Relaxed structures from a DFT study of the Al vacancy on Al/Cu-terminated C2/m CuAl(001)

They can include metastable forms and reference structures, such as a clean host or a free molecule. Learned potentials proposed many of the starting structures, and made any amorphous part.

A slab (Al49Cu40), relaxed in r2SCAN with the first 40 atoms held:
89
Lattice="10.164 -5.9875 0 10.164 5.9875 0 0 0 24" pbc="T T F"
Al 8.131 -4.079 6.5
Al 12.197 -4.079 6.5
Al 6.098 1.909 6.5
Al 10.164 1.909 6.5
Al 14.23 1.909 6.5
Al 4.066 -0.107 6.716
Al 8.131 -0.107 6.716
Al 12.197 -0.107 6.716
Al 16.262 -0.107 6.716
Al 10.164 5.88 6.716
Al 6.098 -2.124 6.932
Al 10.164 -2.124 6.932
Al 14.23 -2.124 6.932
Al 8.131 3.864 6.932
Al 12.197 3.864 6.932
Cu 10.164 -4.214 8.177
Cu 2.033 0.129 8.245
Cu 6.098 0.129 8.245
Cu 10.164 0.129 8.245
Cu 14.23 0.129 8.245
Cu 18.295 0.129 8.245
Cu 4.066 1.774 8.177
Cu 8.131 1.774 8.177
Cu 12.197 1.774 8.177
Cu 16.262 1.774 8.177
Al 8.131 -3.517 9.502
Al 12.197 -3.517 9.502
Cu 6.098 -2.067 9.527
Cu 10.164 -2.067 9.527
Cu 14.23 -2.068 9.527
Al 6.098 2.47 9.502
Al 10.164 2.47 9.502
Al 14.23 2.47 9.502
Cu 8.131 3.92 9.527
Cu 12.197 3.92 9.527
Al 4.066 -0.618 9.553
Al 8.131 -0.618 9.553
Al 12.197 -0.618 9.553
Al 16.262 -0.618 9.553
Al 10.164 5.37 9.553
Cu 10.151 -4.249 10.84
Cu 4.071 1.738 10.841
Cu 8.138 1.736 10.848
Cu 2.029 0.118 10.854
Cu 6.108 0.109 10.872
Cu 10.172 0.113 10.859
Cu 14.228 0.115 10.878
Cu 18.285 0.113 10.869
Cu 12.204 1.695 10.9
Cu 16.253 1.74 10.861
Al 6.095 -1.993 12.119
Al 10.215 -1.987 12.102
Al 14.191 -1.988 12.12
Al 8.117 3.993 12.097
Al 12.206 4.013 12.081
Al 12.197 -4.01 12.349
Al 6.09 2.012 12.347
Al 8.13 -3.978 12.363
Al 10.164 2.006 12.355
Al 14.227 1.986 12.409
Al 4.071 -0.021 12.579
Al 8.154 -0.029 12.588
Al 16.276 -0.03 12.603
Al 10.155 5.963 12.572
Al 12.191 0.075 12.957
Cu 10.15 -3.7 13.946
Cu 12.201 -2.177 13.868
Cu 4.073 -2.106 13.879
Cu 8.147 -2.123 13.89
Cu 16.25 -2.147 13.893
Cu 8.139 2.291 13.918
Cu 12.171 2.38 13.916
Cu 10.146 3.88 13.892
Cu 4.073 2.297 13.97
Cu 16.267 2.306 13.951
Cu 14.139 1.26 14.73
Al 10.241 -1.224 14.823
Al 6.123 -1.285 14.933
Al 14.156 -1.177 14.855
Al 8.105 4.72 14.903
Al 12.2 4.715 14.927
Al 10.231 1.484 15.022
Cu 10.154 -5.885 15.06
Al 8.1 -4.486 15.1
Al 12.195 -4.484 15.089
Cu 4.082 0.095 15.071
Cu 8.196 0.099 15.077
Cu 16.244 0.082 15.072
Al 6.13 1.485 15.077

A slab (Al49Cu40), relaxed in r2SCAN with the first 40 atoms held:
89
Lattice="10.164 -5.9875 0 10.164 5.9875 0 0 0 24" pbc="T T F"
Al 8.131 -4.079 6.5
Al 12.197 -4.079 6.5
Al 6.098 1.909 6.5
Al 10.164 1.909 6.5
Al 14.23 1.909 6.5
Al 4.066 -0.107 6.716
Al 8.131 -0.107 6.716
Al 12.197 -0.107 6.716
Al 16.262 -0.107 6.716
Al 10.164 5.88 6.716
Al 6.098 -2.124 6.932
Al 10.164 -2.124 6.932
Al 14.23 -2.124 6.932
Al 8.131 3.864 6.932
Al 12.197 3.864 6.932
Cu 10.164 -4.214 8.177
Cu 2.033 0.129 8.245
Cu 6.098 0.129 8.245
Cu 10.164 0.129 8.245
Cu 14.23 0.129 8.245
Cu 18.295 0.129 8.245
Cu 4.066 1.774 8.177
Cu 8.131 1.774 8.177
Cu 12.197 1.774 8.177
Cu 16.262 1.774 8.177
Al 8.131 -3.517 9.502
Al 12.197 -3.517 9.502
Cu 6.098 -2.067 9.527
Cu 10.164 -2.067 9.527
Cu 14.23 -2.068 9.527
Al 6.098 2.47 9.502
Al 10.164 2.47 9.502
Al 14.23 2.47 9.502
Cu 8.131 3.92 9.527
Cu 12.197 3.92 9.527
Al 4.066 -0.618 9.553
Al 8.131 -0.618 9.553
Al 12.197 -0.618 9.553
Al 16.262 -0.618 9.553
Al 10.164 5.37 9.553
Cu 12.201 1.733 10.85
Cu 16.259 1.733 10.85
Cu 10.162 -4.248 10.85
Cu 2.035 0.119 10.862
Cu 6.096 0.119 10.862
Cu 10.159 0.112 10.867
Cu 14.23 0.11 10.869
Cu 18.301 0.112 10.867
Cu 4.066 1.703 10.883
Cu 8.133 1.74 10.85
Al 6.039 -1.991 12.098
Al 10.16 -1.992 12.103
Al 14.23 -1.983 12.111
Al 8.136 3.996 12.103
Al 12.256 3.997 12.098
Al 8.127 -3.976 12.353
Al 12.204 -3.979 12.363
Al 14.229 1.925 12.429
Al 6.091 2.008 12.363
Al 10.169 2.012 12.353
Al 8.11 -0.027 12.585
Al 12.164 -0.029 12.591
Al 16.295 -0.029 12.591
Al 10.185 5.96 12.585
Al 4.065 0.073 12.901
Cu 4.066 -2.154 13.832
Cu 10.166 -3.694 13.924
Cu 8.123 -2.122 13.881
Cu 12.188 -2.124 13.902
Cu 16.272 -2.124 13.902
Cu 8.13 2.293 13.924
Cu 12.166 2.3 13.936
Cu 16.293 2.3 13.936
Cu 10.172 3.866 13.88
Cu 4.066 2.364 13.989
Al 2.115 -1.244 14.833
Al 6.017 -1.243 14.834
Cu 14.23 1.336 14.843
Al 10.13 -1.274 14.914
Al 14.23 -1.167 14.914
Al 8.165 4.713 14.915
Al 12.258 -4.514 15.031
Al 6.037 1.473 15.031
Cu 10.231 -5.889 15.073
Al 8.159 -4.476 15.095
Cu 8.064 0.099 15.073
Cu 12.131 0.095 15.064
Cu 16.328 0.095 15.064
Al 10.137 1.512 15.095

A slab (Al49Cu40), relaxed in r2SCAN with the first 40 atoms held:
89
Lattice="10.164 -5.9875 0 10.164 5.9875 0 0 0 24" pbc="T T F"
Al 8.131 -4.079 6.5
Al 12.197 -4.079 6.5
Al 6.098 1.909 6.5
Al 10.164 1.909 6.5
Al 14.23 1.909 6.5
Al 4.066 -0.107 6.716
Al 8.131 -0.107 6.716
Al 12.197 -0.107 6.716
Al 16.262 -0.107 6.716
Al 10.164 5.88 6.716
Al 6.098 -2.124 6.932
Al 10.164 -2.124 6.932
Al 14.23 -2.124 6.932
Al 8.131 3.864 6.932
Al 12.197 3.864 6.932
Cu 10.164 -4.214 8.177
Cu 2.033 0.129 8.245
Cu 6.098 0.129 8.245
Cu 10.164 0.129 8.245
Cu 14.23 0.129 8.245
Cu 18.295 0.129 8.245
Cu 4.066 1.774 8.177
Cu 8.131 1.774 8.177
Cu 12.197 1.774 8.177
Cu 16.262 1.774 8.177
Al 8.131 -3.517 9.502
Al 12.197 -3.517 9.502
Cu 6.098 -2.067 9.527
Cu 10.164 -2.067 9.527
Cu 14.23 -2.068 9.527
Al 6.098 2.47 9.502
Al 10.164 2.47 9.502
Al 14.23 2.47 9.502
Cu 8.131 3.92 9.527
Cu 12.197 3.92 9.527
Al 4.066 -0.618 9.553
Al 8.131 -0.618 9.553
Al 12.197 -0.618 9.553
Al 16.262 -0.618 9.553
Al 10.164 5.37 9.553
Cu 10.153 -4.258 10.831
Cu 4.07 1.73 10.84
Cu 16.258 1.735 10.849
Cu 2.029 0.101 10.858
Cu 6.109 0.11 10.873
Cu 10.173 0.117 10.86
Cu 14.227 0.115 10.869
Cu 18.282 0.113 10.87
Cu 8.138 1.74 10.853
Cu 12.201 1.692 10.89
Al 6.108 -1.994 12.112
Al 10.211 -1.991 12.098
Al 14.182 -1.99 12.125
Al 8.116 4.001 12.113
Al 12.194 3.998 12.098
Al 12.194 -4.024 12.345
Al 8.123 -3.976 12.355
Al 6.093 2.015 12.352
Al 10.182 2.001 12.369
Al 14.229 2.015 12.368
Al 4.074 -0.033 12.578
Al 8.159 -0.028 12.586
Al 16.235 -0.024 12.625
Al 10.148 5.96 12.573
Al 12.207 0.065 12.961
Cu 12.176 -2.196 13.841
Cu 10.148 -3.707 13.942
Cu 4.079 -2.117 13.909
Cu 8.146 -2.123 13.882
Cu 16.279 -2.148 13.898
Cu 4.074 2.284 13.926
Cu 8.152 2.288 13.924
Cu 10.153 3.879 13.893
Cu 16.253 2.317 13.961
Cu 12.204 2.37 13.983
Cu 14.179 -1.003 14.413
Al 10.244 -1.236 14.823
Al 6.132 -1.253 14.919
Al 8.107 4.709 14.931
Al 12.203 4.743 14.922
Al 14.151 1.372 15.03
Al 10.239 1.475 15.036
Cu 10.157 -5.886 15.063
Al 8.108 -4.49 15.084
Al 12.202 -4.454 15.098
Cu 4.087 0.112 15.069
Cu 8.201 0.1 15.075
Cu 16.248 0.105 15.093
Al 6.13 1.516 15.087

A slab (Al49Cu40), relaxed in r2SCAN with the first 40 atoms held:
89
Lattice="10.164 -5.9875 0 10.164 5.9875 0 0 0 24" pbc="T T F"
Al 8.131 -4.079 6.5
Al 12.197 -4.079 6.5
Al 6.098 1.909 6.5
Al 10.164 1.909 6.5
Al 14.23 1.909 6.5
Al 4.066 -0.107 6.716
Al 8.131 -0.107 6.716
Al 12.197 -0.107 6.716
Al 16.262 -0.107 6.716
Al 10.164 5.88 6.716
Al 6.098 -2.124 6.932
Al 10.164 -2.124 6.932
Al 14.23 -2.124 6.932
Al 8.131 3.864 6.932
Al 12.197 3.864 6.932
Cu 10.164 -4.214 8.177
Cu 2.033 0.129 8.245
Cu 6.098 0.129 8.245
Cu 10.164 0.129 8.245
Cu 14.23 0.129 8.245
Cu 18.295 0.129 8.245
Cu 4.066 1.774 8.177
Cu 8.131 1.774 8.177
Cu 12.197 1.774 8.177
Cu 16.262 1.774 8.177
Al 8.131 -3.517 9.502
Al 12.197 -3.517 9.502
Cu 6.098 -2.067 9.527
Cu 10.164 -2.067 9.527
Cu 14.23 -2.068 9.527
Al 6.098 2.47 9.502
Al 10.164 2.47 9.502
Al 14.23 2.47 9.502
Cu 8.131 3.92 9.527
Cu 12.197 3.92 9.527
Al 4.066 -0.618 9.553
Al 8.131 -0.618 9.553
Al 12.197 -0.618 9.553
Al 16.262 -0.618 9.553
Al 10.164 5.37 9.553
Cu 4.061 1.731 10.841
Cu 8.142 1.729 10.831
Cu 12.201 1.735 10.849
Cu 10.157 -4.247 10.853
Cu 2.022 0.11 10.873
Cu 6.102 0.101 10.858
Cu 10.177 0.113 10.87
Cu 14.232 0.114 10.869
Cu 18.287 0.117 10.86
Cu 16.258 1.692 10.89
Al 6.101 -1.989 12.098
Al 10.179 -1.986 12.113
Al 14.278 -1.989 12.126
Al 8.084 3.997 12.097
Al 12.188 3.994 12.112
Al 6.102 1.964 12.344
Al 8.113 -3.986 12.369
Al 12.203 -3.972 12.352
Al 10.172 2.012 12.354
Al 14.23 2.015 12.367
Al 4.058 -0.033 12.578
Al 8.147 -0.027 12.573
Al 12.224 -0.024 12.625
Al 10.136 5.959 12.586
Al 16.251 0.064 12.961
Cu 16.284 -2.196 13.841
Cu 10.144 -3.7 13.923
Cu 4.052 -2.117 13.909
Cu 8.142 -2.109 13.893
Cu 12.18 -2.148 13.898
Cu 4.057 2.284 13.925
Cu 8.147 2.281 13.942
Cu 10.149 3.864 13.882
Cu 12.207 2.316 13.961
Cu 16.255 2.37 13.982
Cu 14.281 -1.006 14.418
Al 18.216 -1.236 14.822
Al 10.188 -1.279 14.93
Al 6.093 -1.245 14.923
Al 12.164 4.734 14.92
Al 8.057 -4.513 15.036
Al 14.309 1.37 15.029
Cu 10.095 -5.887 15.075
Al 12.166 -4.472 15.086
Cu 4.044 0.112 15.07
Cu 8.138 0.101 15.063
Cu 12.211 0.104 15.093
Al 6.093 1.533 15.098
Al 10.187 1.498 15.084

A slab (Al49Cu40), relaxed in r2SCAN with the first 40 atoms held:
89
Lattice="10.164 -5.9875 0 10.164 5.9875 0 0 0 24" pbc="T T F"
Al 8.131 -4.079 6.5
Al 12.197 -4.079 6.5
Al 6.098 1.909 6.5
Al 10.164 1.909 6.5
Al 14.23 1.909 6.5
Al 4.066 -0.107 6.716
Al 8.131 -0.107 6.716
Al 12.197 -0.107 6.716
Al 16.262 -0.107 6.716
Al 10.164 5.88 6.716
Al 6.098 -2.124 6.932
Al 10.164 -2.124 6.932
Al 14.23 -2.124 6.932
Al 8.131 3.864 6.932
Al 12.197 3.864 6.932
Cu 10.164 -4.214 8.177
Cu 2.033 0.129 8.245
Cu 6.098 0.129 8.245
Cu 10.164 0.129 8.245
Cu 14.23 0.129 8.245
Cu 18.295 0.129 8.245
Cu 4.066 1.774 8.177
Cu 8.131 1.774 8.177
Cu 12.197 1.774 8.177
Cu 16.262 1.774 8.177
Al 8.131 -3.517 9.502
Al 12.197 -3.517 9.502
Cu 6.098 -2.067 9.527
Cu 10.164 -2.067 9.527
Cu 14.23 -2.068 9.527
Al 6.098 2.47 9.502
Al 10.164 2.47 9.502
Al 14.23 2.47 9.502
Cu 8.131 3.92 9.527
Cu 12.197 3.92 9.527
Al 4.066 -0.618 9.553
Al 8.131 -0.618 9.553
Al 12.197 -0.618 9.553
Al 16.262 -0.618 9.553
Al 10.164 5.37 9.553
Cu 10.157 -4.255 10.848
Cu 8.137 1.733 10.848
Cu 12.2 1.736 10.848
Cu 16.259 1.736 10.848
Cu 2.028 0.105 10.87
Cu 6.103 0.106 10.87
Cu 10.171 0.103 10.875
Cu 14.23 0.101 10.882
Cu 18.288 0.103 10.875
Cu 4.065 1.745 10.855
Al 6.089 -2.005 12.111
Al 10.153 -2.004 12.112
Al 8.141 3.983 12.111
Al 12.206 3.982 12.111
Al 14.229 -1.931 12.248
Al 12.202 -3.971 12.348
Al 6.092 2.019 12.347
Al 8.118 -3.989 12.358
Al 10.177 1.999 12.358
Al 14.229 1.976 12.385
Al 4.066 -0.047 12.572
Al 8.125 -0.037 12.582
Al 12.183 -0.034 12.608
Al 16.276 -0.035 12.609
Al 10.169 5.95 12.581
Cu 10.163 -3.719 13.93
Cu 4.065 -2.137 13.893
Cu 8.148 -2.139 13.902
Cu 12.241 -2.142 13.894
Cu 16.217 -2.142 13.898
Cu 4.064 2.216 13.866
Cu 8.13 2.269 13.931
Cu 10.145 3.849 13.901
Cu 12.205 2.286 13.971
Cu 16.252 2.286 13.971
Al 6.101 -1.279 14.915
Al 10.215 -1.326 14.935
Al 8.078 4.662 14.935
Al 12.192 4.709 14.916
Cu 10.14 -5.913 15.063
Al 8.123 -4.513 15.083
Al 12.195 -4.486 15.079
Cu 4.065 0.084 15.074
Cu 8.153 0.074 15.064
Cu 12.208 0.073 15.076
Cu 16.248 0.075 15.077
Al 14.228 1.443 15.13
Al 6.098 1.501 15.078
Al 10.171 1.474 15.083

A slab (Al49Cu40), relaxed in r2SCAN with the first 40 atoms held:
89
Lattice="10.164 -5.9875 0 10.164 5.9875 0 0 0 24" pbc="T T F"
Al 8.131 -4.079 6.5
Al 12.197 -4.079 6.5
Al 6.098 1.909 6.5
Al 10.164 1.909 6.5
Al 14.23 1.909 6.5
Al 4.066 -0.107 6.716
Al 8.131 -0.107 6.716
Al 12.197 -0.107 6.716
Al 16.262 -0.107 6.716
Al 10.164 5.88 6.716
Al 6.098 -2.124 6.932
Al 10.164 -2.124 6.932
Al 14.23 -2.124 6.932
Al 8.131 3.864 6.932
Al 12.197 3.864 6.932
Cu 10.164 -4.214 8.177
Cu 2.033 0.129 8.245
Cu 6.098 0.129 8.245
Cu 10.164 0.129 8.245
Cu 14.23 0.129 8.245
Cu 18.295 0.129 8.245
Cu 4.066 1.774 8.177
Cu 8.131 1.774 8.177
Cu 12.197 1.774 8.177
Cu 16.262 1.774 8.177
Al 8.131 -3.517 9.502
Al 12.197 -3.517 9.502
Cu 6.098 -2.067 9.527
Cu 10.164 -2.067 9.527
Cu 14.23 -2.068 9.527
Al 6.098 2.47 9.502
Al 10.164 2.47 9.502
Al 14.23 2.47 9.502
Cu 8.131 3.92 9.527
Cu 12.197 3.92 9.527
Al 4.066 -0.618 9.553
Al 8.131 -0.618 9.553
Al 12.197 -0.618 9.553
Al 16.262 -0.618 9.553
Al 10.164 5.37 9.553
Cu 4.063 1.705 10.824
Cu 8.142 1.743 10.842
Cu 10.155 -4.242 10.855
Cu 2.019 0.11 10.864
Cu 6.109 0.11 10.865
Cu 10.164 0.123 10.864
Cu 14.23 0.137 10.898
Cu 18.3 0.117 10.865
Cu 12.226 1.742 10.872
Cu 16.235 1.742 10.875
Al 14.239 -2.07 12.027
Al 6.031 -2.01 12.099
Al 10.151 -1.995 12.095
Al 8.136 3.99 12.117
Al 12.266 3.971 12.105
Al 8.128 -3.968 12.364
Al 12.191 -3.97 12.363
Al 6.114 2.002 12.357
Al 10.169 2.026 12.36
Al 4.061 -0.014 12.577
Al 8.109 -0.03 12.566
Al 12.076 -0.033 12.598
Al 16.363 -0.045 12.578
Al 10.184 5.961 12.581
Al 14.232 1.733 12.752
Cu 4.066 -2.101 13.827
Cu 8.158 -2.105 13.889
Cu 12.25 -2.104 13.939
Cu 16.242 -2.146 13.903
Cu 14.267 -0.619 13.928
Cu 4.07 2.267 13.891
Cu 16.298 2.352 13.947
Cu 10.141 3.879 13.901
Cu 10.175 -3.674 13.958
Cu 8.135 2.305 13.968
Cu 12.164 2.318 13.966
Al 6.099 -1.269 14.91
Al 10.202 -1.229 14.855
Al 8.093 4.725 14.93
Al 12.201 4.729 14.891
Cu 8.15 0.105 15.047
Cu 16.277 0.147 15.015
Cu 10.146 -5.877 15.058
Al 8.122 -4.451 15.108
Al 12.207 -4.486 15.082
Cu 4.07 0.097 15.075
Al 6.096 1.503 15.091
Al 10.185 1.502 15.092
Al 12.507 0.193 15.305

A slab (Al49Cu40), relaxed in r2SCAN with the first 40 atoms held:
89
Lattice="10.164 -5.9875 0 10.164 5.9875 0 0 0 24" pbc="T T F"
Al 8.131 -4.079 6.5
Al 12.197 -4.079 6.5
Al 6.098 1.909 6.5
Al 10.164 1.909 6.5
Al 14.23 1.909 6.5
Al 4.066 -0.107 6.716
Al 8.131 -0.107 6.716
Al 12.197 -0.107 6.716
Al 16.262 -0.107 6.716
Al 10.164 5.88 6.716
Al 6.098 -2.124 6.932
Al 10.164 -2.124 6.932
Al 14.23 -2.124 6.932
Al 8.131 3.864 6.932
Al 12.197 3.864 6.932
Cu 10.164 -4.214 8.177
Cu 2.033 0.129 8.245
Cu 6.098 0.129 8.245
Cu 10.164 0.129 8.245
Cu 14.23 0.129 8.245
Cu 18.295 0.129 8.245
Cu 4.066 1.774 8.177
Cu 8.131 1.774 8.177
Cu 12.197 1.774 8.177
Cu 16.262 1.774 8.177
Al 8.131 -3.517 9.502
Al 12.197 -3.517 9.502
Cu 6.098 -2.067 9.527
Cu 10.164 -2.067 9.527
Cu 14.23 -2.068 9.527
Al 6.098 2.47 9.502
Al 10.164 2.47 9.502
Al 14.23 2.47 9.502
Cu 8.131 3.92 9.527
Cu 12.197 3.92 9.527
Al 4.066 -0.618 9.553
Al 8.131 -0.618 9.553
Al 12.197 -0.618 9.553
Al 16.262 -0.618 9.553
Al 10.164 5.37 9.553
Cu 10.151 -4.243 10.838
Cu 4.067 1.704 10.817
Cu 12.214 1.735 10.848
Cu 16.258 1.728 10.848
Cu 6.126 0.118 10.86
Cu 10.163 0.131 10.853
Cu 14.238 0.075 10.884
Cu 18.277 0.114 10.86
Cu 8.112 1.754 10.863
Cu 2.021 0.215 10.973
Al 14.105 -2.156 12.069
Al 6.146 -2.029 12.076
Al 10.237 -2.006 12.066
Al 8.094 3.979 12.097
Al 12.184 3.985 12.077
Al 8.12 -3.97 12.366
Al 4.135 -0.16 12.423
Al 6.023 1.95 12.448
Al 14.243 1.945 12.409
Al 10.167 2.025 12.351
Al 10.089 5.94 12.519
Al 8.181 -0.025 12.565
Al 12.159 -0.01 12.587
Al 16.289 -0.044 12.591
Al 12.293 -4.564 13.378
Cu 12.17 -2.13 13.786
Cu 10.118 -3.625 13.879
Cu 4.078 -2.135 13.885
Cu 8.111 -2.084 13.886
Cu 16.287 -2.132 13.922
Cu 8.143 2.309 13.935
Cu 10.174 3.871 13.888
Cu 12.199 2.35 13.965
Cu 16.28 2.367 14.006
Cu 14.24 -0.697 14.057
Al 14.154 -3.132 14.735
Al 2.078 -1.153 14.823
Al 6.057 -1.114 14.797
Cu 4.035 0.361 14.79
Cu 10.228 -5.809 14.931
Al 10.184 -1.273 14.88
Al 8.171 4.79 14.864
Al 8.172 -4.433 15.117
Cu 8.157 0.115 15.066
Cu 12.192 0.121 15.073
Cu 16.308 0.156 15.066
Al 10.178 1.506 15.078
Al 6.183 1.554 15.209
Al 14.236 1.567 15.156

A slab (Al49Cu40), relaxed in r2SCAN with the first 40 atoms held:
89
Lattice="10.164 -5.9875 0 10.164 5.9875 0 0 0 24" pbc="T T F"
Al 8.131 -4.079 6.5
Al 12.197 -4.079 6.5
Al 6.098 1.909 6.5
Al 10.164 1.909 6.5
Al 14.23 1.909 6.5
Al 4.066 -0.107 6.716
Al 8.131 -0.107 6.716
Al 12.197 -0.107 6.716
Al 16.262 -0.107 6.716
Al 10.164 5.88 6.716
Al 6.098 -2.124 6.932
Al 10.164 -2.124 6.932
Al 14.23 -2.124 6.932
Al 8.131 3.864 6.932
Al 12.197 3.864 6.932
Cu 10.164 -4.214 8.177
Cu 2.033 0.129 8.245
Cu 6.098 0.129 8.245
Cu 10.164 0.129 8.245
Cu 14.23 0.129 8.245
Cu 18.295 0.129 8.245
Cu 4.066 1.774 8.177
Cu 8.131 1.774 8.177
Cu 12.197 1.774 8.177
Cu 16.262 1.774 8.177
Al 8.131 -3.517 9.502
Al 12.197 -3.517 9.502
Cu 6.098 -2.067 9.527
Cu 10.164 -2.067 9.527
Cu 14.23 -2.068 9.527
Al 6.098 2.47 9.502
Al 10.164 2.47 9.502
Al 14.23 2.47 9.502
Cu 8.131 3.92 9.527
Cu 12.197 3.92 9.527
Al 4.066 -0.618 9.553
Al 8.131 -0.618 9.553
Al 12.197 -0.618 9.553
Al 16.262 -0.618 9.553
Al 10.164 5.37 9.553
Cu 10.159 -4.246 10.85
Cu 2.039 0.103 10.863
Cu 6.102 0.108 10.87
Cu 10.17 0.118 10.883
Cu 14.219 0.12 10.885
Cu 18.291 0.108 10.862
Cu 4.077 1.736 10.851
Cu 8.15 1.741 10.853
Cu 12.187 1.739 10.869
Cu 16.24 1.745 10.866
Al 6.088 -1.997 12.107
Al 10.157 -1.993 12.106
Al 14.239 -1.998 12.101
Al 8.159 3.988 12.102
Al 12.185 3.964 12.132
Al 12.207 -3.993 12.347
Al 8.116 -3.995 12.357
Al 6.107 2 12.355
Al 14.201 1.981 12.431
Al 10.168 1.901 12.506
Al 4.057 -0.047 12.581
Al 8.103 -0.028 12.585
Al 12.208 -0.049 12.604
Al 16.277 -0.032 12.588
Al 10.177 5.967 12.568
Cu 10.151 -3.697 13.906
Cu 12.2 -2.158 13.884
Cu 3.996 -2.138 13.925
Cu 8.126 -2.134 13.882
Cu 16.28 -2.136 13.88
Cu 4.095 2.307 13.945
Cu 8.16 2.289 13.91
Cu 16.25 2.3 13.936
Cu 10.205 3.892 13.855
Al 12.023 2.274 14.459
Cu 14.209 1.293 14.831
Al 6.083 -1.288 14.906
Al 10.149 -1.277 14.935
Al 14.254 -1.22 14.894
Al 2.027 -1.108 14.936
Al 8.154 4.69 14.906
Cu 8.125 0.088 15.034
Cu 10.136 -5.848 15.061
Al 8.111 -4.458 15.098
Al 12.197 -4.419 15.095
Cu 12.169 -0.013 15.109
Cu 4.102 0.135 15.059
Cu 16.319 0.079 15.054
Al 6.156 1.529 15.105

A slab (Al49Cu40), relaxed in r2SCAN with the first 40 atoms held:
89
Lattice="10.164 -5.9875 0 10.164 5.9875 0 0 0 24" pbc="T T F"
Al 8.131 -4.079 6.5
Al 12.197 -4.079 6.5
Al 6.098 1.909 6.5
Al 10.164 1.909 6.5
Al 14.23 1.909 6.5
Al 4.066 -0.107 6.716
Al 8.131 -0.107 6.716
Al 12.197 -0.107 6.716
Al 16.262 -0.107 6.716
Al 10.164 5.88 6.716
Al 6.098 -2.124 6.932
Al 10.164 -2.124 6.932
Al 14.23 -2.124 6.932
Al 8.131 3.864 6.932
Al 12.197 3.864 6.932
Cu 10.164 -4.214 8.177
Cu 2.033 0.129 8.245
Cu 6.098 0.129 8.245
Cu 10.164 0.129 8.245
Cu 14.23 0.129 8.245
Cu 18.295 0.129 8.245
Cu 4.066 1.774 8.177
Cu 8.131 1.774 8.177
Cu 12.197 1.774 8.177
Cu 16.262 1.774 8.177
Al 8.131 -3.517 9.502
Al 12.197 -3.517 9.502
Cu 6.098 -2.067 9.527
Cu 10.164 -2.067 9.527
Cu 14.23 -2.068 9.527
Al 6.098 2.47 9.502
Al 10.164 2.47 9.502
Al 14.23 2.47 9.502
Cu 8.131 3.92 9.527
Cu 12.197 3.92 9.527
Al 4.066 -0.618 9.553
Al 8.131 -0.618 9.553
Al 12.197 -0.618 9.553
Al 16.262 -0.618 9.553
Al 10.164 5.37 9.553
Cu 8.139 1.737 10.841
Cu 10.157 -4.252 10.851
Cu 2.025 0.112 10.868
Cu 6.103 0.119 10.861
Cu 10.161 0.11 10.861
Cu 14.23 0.109 10.88
Cu 18.297 0.102 10.871
Cu 12.213 1.749 10.856
Cu 16.25 1.74 10.876
Cu 4.062 1.757 10.854
Al 6.059 -1.992 12.089
Al 10.125 -2.006 12.108
Al 8.156 3.977 12.112
Al 12.236 3.974 12.111
Al 12.199 -3.952 12.344
Al 14.236 -1.913 12.26
Al 6.095 2.023 12.343
Al 8.142 -3.993 12.364
Al 10.168 2.006 12.355
Al 12.095 -0.059 12.539
Al 14.226 1.848 12.537
Al 16.334 -0.065 12.586
Al 4.056 -0.022 12.563
Al 8.109 -0.029 12.576
Al 10.197 5.948 12.587
Cu 4.061 -2.1 13.828
Cu 16.211 -2.157 13.899
Cu 8.164 -2.127 13.893
Cu 12.252 -2.115 13.914
Cu 4.058 2.221 13.875
Cu 8.129 2.275 13.948
Cu 16.313 2.311 13.893
Cu 10.135 3.844 13.913
Cu 10.169 -3.702 13.963
Cu 12.182 2.231 13.956
Al 6.104 -1.306 14.912
Al 10.237 -1.272 14.901
Al 8.038 4.695 14.925
Al 12.19 4.672 14.916
Cu 16.125 0.087 15.021
Cu 10.114 -5.915 15.064
Al 8.076 -4.524 15.093
Al 12.193 -4.529 15.059
Cu 4.066 0.07 15.07
Cu 8.165 0.072 15.059
Al 6.096 1.481 15.073
Al 10.194 1.454 15.066
Cu 14.319 1.712 15.083
Al 12.727 -0.022 15.188
